Relaxed point defects in Sc4SSe3Cl4 (Pm)

Each is one defect in a periodic cell, named by the atoms that it adds and removes. Nearby atoms may have rearranged, and its site needn't be the most stable one. Unless it was free, the lattice is the bulk crystal's, which may come from another functional.

One Cl vacancy (Cl15S4Sc16Se12, charge +1), relaxed in r2SCAN+rVV10:
47
Lattice="6.4595 -7.5076 5.9958 6.4595 7.5076 5.9958 -6.6072 -7.5076 6.0812" pbc="T T T"
Se 2.683 -1.915 4.455
Se 2.681 1.921 4.461
Cl -0.609 -3.772 4.633
Sc 4.678 -5.681 6.038
Sc 1.629 -3.79 5.95
Sc 1.757 0 5.951
Sc -1.856 -5.658 6.08
Sc 4.628 -2.052 6.154
Sc 4.631 2.051 6.155
Cl 6.94 -1.805 7.299
S 3.86 0.001 7.299
Cl 6.942 1.807 7.3
S -2.794 -7.506 7.445
S 3.725 -7.505 7.4
Cl 0.426 -5.648 7.394
Cl 6.967 -5.63 7.358
Cl 0.483 -1.869 7.377
Cl 6.966 5.633 7.36
Se 3.662 -3.842 7.624
Se -2.775 -3.738 7.592
Se 3.661 3.844 7.62
Se 9.08 -1.861 10.428
Se 9.076 1.861 10.431
Se 2.538 -9.32 10.55
Se 2.541 -1.875 10.487
Se 2.537 1.878 10.488
Cl 5.919 -7.505 10.626
Se 2.538 -5.691 10.551
Cl 5.85 -3.733 10.628
Cl 5.846 0.002 10.645
Cl -0.704 -11.247 10.736
Cl -0.704 -3.764 10.739
Sc 8.085 -3.71 11.947
Sc 1.613 -11.262 12.019
Sc 1.614 -3.747 12.021
Sc 11.138 -1.82 12.033
Sc 1.613 0 12.045
Sc 8.131 -0.001 11.978
Sc 4.693 -9.391 12.052
Sc 4.692 -5.62 12.053
Sc 4.605 -1.846 12.076
Sc 1.823 -7.506 12.245
Cl 6.945 -5.636 13.372
Cl 6.883 -1.855 13.395
S 3.866 -7.506 13.489
Se 3.686 -3.764 13.588
Cl 5.779 -7.505 16.699

One Cl vacancy (Cl15S4Sc16Se12, charge +1), relaxed in HSE06:
47
Lattice="6.4595 -7.5076 5.9958 6.4595 7.5076 5.9958 -6.6072 -7.5076 6.0812" pbc="T T T"
Se 2.685 -1.919 4.465
Se 2.686 1.922 4.467
Cl -0.614 -3.767 4.643
Sc 1.626 -3.793 5.947
Sc 1.762 0.001 5.949
Sc 4.678 -5.692 6.035
Sc -1.855 -5.66 6.079
Sc 4.611 -2.062 6.164
Sc 4.612 2.065 6.165
Cl 6.967 -5.63 7.345
Cl 6.932 -1.795 7.279
S 3.868 0.002 7.28
Cl 6.932 1.797 7.28
Cl 6.966 5.633 7.345
S -2.79 -7.505 7.436
S 3.72 -7.505 7.394
Cl 0.427 -5.648 7.386
Cl 0.488 -1.87 7.357
Se 3.65 -3.863 7.619
Se -2.77 -3.736 7.577
Se 3.652 3.865 7.619
Se 9.084 -1.86 10.436
Se 9.084 1.862 10.436
Se 2.54 -1.879 10.499
Se 2.539 1.882 10.498
Se 2.538 -9.317 10.561
Cl 5.92 -7.506 10.636
Se 2.537 -5.694 10.562
Cl 5.846 -3.736 10.641
Cl 5.849 0.002 10.657
Cl -0.709 -11.243 10.754
Cl -0.71 -3.768 10.756
Sc 8.086 -3.711 11.944
Sc 1.613 -11.262 12.021
Sc 4.689 -9.388 12.049
Sc 4.689 -5.624 12.05
Sc 1.613 -3.749 12.022
Sc 11.136 -1.811 12.032
Sc 1.619 0.002 12.046
Sc 8.135 0.001 11.979
Sc 4.605 -1.843 12.075
Sc 1.841 -7.506 12.254
Cl 6.948 -5.636 13.353
Cl 6.886 -1.856 13.383
S 3.881 -7.506 13.487
Se 3.69 -3.767 13.574
Cl 5.786 -7.506 16.705

One Cl vacancy (Cl15S4Sc16Se12, atomic moments summing to 0.4 μB), loosely relaxed in HSE06:
47
Lattice="6.4595 -7.5076 5.9958 6.4595 7.5076 5.9958 -6.6072 -7.5076 6.0812" pbc="T T T"
Se 2.695 -1.872 4.469
Se 2.694 1.872 4.455
Cl -0.606 -3.741 4.666
Sc 4.692 -5.648 6.045
Sc 1.682 -3.744 5.964
Sc 1.742 0.002 5.98
Sc -1.837 -5.641 6.072
Sc 4.721 -1.871 6.11
Sc 4.718 1.868 6.1
Cl 6.986 -5.645 7.345
Cl 6.984 5.644 7.344
S -2.77 -7.504 7.415
S 3.747 -7.512 7.379
Cl 0.44 -5.637 7.377
Cl 0.443 -1.859 7.353
Cl 6.984 -1.888 7.392
S 3.763 0.004 7.404
Cl 6.982 1.89 7.392
Se -2.78 -3.751 7.59
Se 3.728 -3.769 7.57
Se 3.738 3.77 7.569
Se 2.48 -9.344 10.514
Se 2.484 -5.669 10.521
Se 2.552 -1.88 10.499
Se 9.096 -1.879 10.456
Se 2.554 1.879 10.495
Se 9.099 1.882 10.454
Cl -0.675 -11.237 10.744
Cl 5.867 -7.511 10.662
Cl -0.679 -3.779 10.741
Cl 5.856 -3.764 10.67
Cl 5.866 0.001 10.662
Sc 1.605 -11.263 12.02
Sc 1.604 -3.753 12.024
Sc 8.146 -3.771 11.959
Sc 11.153 -1.854 12.037
Sc 1.636 0.001 12.031
Sc 8.162 0.007 11.985
Sc 4.592 -9.364 12.053
Sc 1.598 -7.508 12.131
Sc 4.598 -5.657 12.055
Sc 4.621 -1.862 12.071
S 3.7 -7.509 13.431
Cl 6.903 -5.645 13.354
Cl 6.906 -1.872 13.367
Se 3.682 -3.761 13.581
Cl 5.799 -7.508 16.706
